Relaxed structures from a DFT study of PtAl2 (Fm-3m); fluorite-type structure, in shear on (001) along [100]

They can include metastable forms, forms that only their symmetry keeps from distorting, and reference structures, such as a clean host or a free molecule. Many lattices were held, and may come from another functional.

The crystal (PtAl2), relaxed in r2SCAN with its shear strain held at 1.4% and its other strains free:
{"group": "C2/m", "cell": {"a": 5.897, "b": 5.901, "c": 4.141, "beta": 134.59}, "sites": [["Al", "4h", 0, 0.2521, 0.5], ["Pt", "2a", 0, 0, 0]]}

The crystal (PtAl2), relaxed in r2SCAN with its shear strain held at 3.5% and its other strains free:
{"group": "C2/m", "cell": {"a": 5.886, "b": 5.917, "c": 4.092, "beta": 133.94}, "sites": [["Al", "4h", 0, 0.2552, 0.5], ["Pt", "2a", 0, 0, 0]]}

The crystal (PtAl2), relaxed in r2SCAN with its shear strain held at 7% and its other strains free:
{"group": "C2/m", "cell": {"a": 5.841, "b": 5.99, "c": 3.994, "beta": 132.8}, "sites": [["Al", "4h", 0, 0.2611, 0.5], ["Pt", "2a", 0, 0, 0]]}

The crystal (PtAl2), relaxed in r2SCAN with its shear strain held at 10.5% and its other strains free:
{"group": "C2/m", "cell": {"a": 5.778, "b": 6.105, "c": 3.88, "beta": 131.67}, "sites": [["Al", "4h", 0, 0.2677, 0.5], ["Pt", "2a", 0, 0, 0]]}

The crystal (PtAl2), relaxed in r2SCAN with its shear strain held at 8.75% and its other strains free:
{"group": "C2/m", "cell": {"a": 5.813, "b": 6.039, "c": 3.94, "beta": 132.23}, "sites": [["Al", "4h", 0, 0.2643, 0.5], ["Pt", "2a", 0, 0, 0]]}

The crystal (PtAl2), relaxed in r2SCAN with its shear strain held at 14% and its other strains free:
{"group": "C2/m", "cell": {"a": 5.688, "b": 6.307, "c": 3.731, "beta": 130.66}, "sites": [["Al", "4h", 0, 0.276, 0.5], ["Pt", "2a", 0, 0, 0]]}

The crystal (PtAl2), relaxed in r2SCAN with its shear strain held at 9.63% and its other strains free:
{"group": "C2/m", "cell": {"a": 5.797, "b": 6.068, "c": 3.912, "beta": 131.94}, "sites": [["Al", "4h", 0, 0.2659, 0.5], ["Pt", "2a", 0, 0, 0]]}

The crystal (PtAl2), relaxed in PBEsol with its shear strain held at 1.4% and its other strains free:
{"group": "C2/m", "cell": {"a": 5.894, "b": 5.898, "c": 4.139, "beta": 134.59}, "sites": [["Al", "4h", 0, 0.2521, 0.5], ["Pt", "2a", 0, 0, 0]]}

The crystal (PtAl2), relaxed in PBEsol with its shear strain held at 3.5% and its other strains free:
{"group": "C2/m", "cell": {"a": 5.883, "b": 5.915, "c": 4.09, "beta": 133.94}, "sites": [["Al", "4h", 0, 0.2553, 0.5], ["Pt", "2a", 0, 0, 0]]}

The crystal (PtAl2), relaxed in PBEsol with its shear strain held at 7% and its other strains free:
{"group": "C2/m", "cell": {"a": 5.839, "b": 5.988, "c": 3.992, "beta": 132.82}, "sites": [["Al", "4h", 0, 0.2612, 0.5], ["Pt", "2a", 0, 0, 0]]}

The crystal (PtAl2), relaxed in PBEsol with its shear strain held at 10.5% and its other strains free:
{"group": "C2/m", "cell": {"a": 5.776, "b": 6.104, "c": 3.877, "beta": 131.68}, "sites": [["Al", "4h", 0, 0.2678, 0.5], ["Pt", "2a", 0, 0, 0]]}

The crystal (PtAl2), relaxed in PBEsol with its shear strain held at 8.75% and its other strains free:
{"group": "C2/m", "cell": {"a": 5.811, "b": 6.037, "c": 3.938, "beta": 132.24}, "sites": [["Al", "4h", 0, 0.2643, 0.5], ["Pt", "2a", 0, 0, 0]]}

The crystal (PtAl2), relaxed in PBEsol with its shear strain held at 14% and its other strains free:
{"group": "C2/m", "cell": {"a": 5.684, "b": 6.307, "c": 3.726, "beta": 130.69}, "sites": [["Al", "4h", 0, 0.276, 0.5], ["Pt", "2a", 0, 0, 0]]}

The crystal (PtAl2), relaxed in PBEsol with its shear strain held at 9.63% and its other strains free:
{"group": "C2/m", "cell": {"a": 5.794, "b": 6.067, "c": 3.909, "beta": 131.95}, "sites": [["Al", "4h", 0, 0.266, 0.5], ["Pt", "2a", 0, 0, 0]]}

The crystal (PtAl2), relaxed in RPBE with its shear strain held at 1.4% and its other strains free:
{"group": "C2/m", "cell": {"a": 5.975, "b": 5.978, "c": 4.196, "beta": 134.59}, "sites": [["Al", "4h", 0, 0.2521, 0.5], ["Pt", "2a", 0, 0, 0]]}

The crystal (PtAl2), relaxed in RPBE with its shear strain held at 3.5% and its other strains free:
{"group": "C2/m", "cell": {"a": 5.963, "b": 5.996, "c": 4.146, "beta": 133.94}, "sites": [["Al", "4h", 0, 0.2554, 0.5], ["Pt", "2a", 0, 0, 0]]}

The crystal (PtAl2), relaxed in RPBE with its shear strain held at 7% and its other strains free:
{"group": "C2/m", "cell": {"a": 5.917, "b": 6.073, "c": 4.046, "beta": 132.8}, "sites": [["Al", "4h", 0, 0.2614, 0.5], ["Pt", "2a", 0, 0, 0]]}

The crystal (PtAl2), relaxed in RPBE with its shear strain held at 10.5% and its other strains free:
{"group": "C2/m", "cell": {"a": 5.851, "b": 6.192, "c": 3.929, "beta": 131.65}, "sites": [["Al", "4h", 0, 0.268, 0.5], ["Pt", "2a", 0, 0, 0]]}

The crystal (PtAl2), relaxed in RPBE with its shear strain held at 8.75% and its other strains free:
{"group": "C2/m", "cell": {"a": 5.887, "b": 6.123, "c": 3.991, "beta": 132.22}, "sites": [["Al", "4h", 0, 0.2645, 0.5], ["Pt", "2a", 0, 0, 0]]}

The crystal (PtAl2), relaxed in RPBE with its shear strain held at 14% and its other strains free:
{"group": "C2/m", "cell": {"a": 5.76, "b": 6.394, "c": 3.778, "beta": 130.65}, "sites": [["Al", "4h", 0, 0.2762, 0.5], ["Pt", "2a", 0, 0, 0]]}

The crystal (PtAl2), relaxed in RPBE with its shear strain held at 9.63% and its other strains free:
{"group": "C2/m", "cell": {"a": 5.87, "b": 6.154, "c": 3.961, "beta": 131.93}, "sites": [["Al", "4h", 0, 0.2662, 0.5], ["Pt", "2a", 0, 0, 0]]}
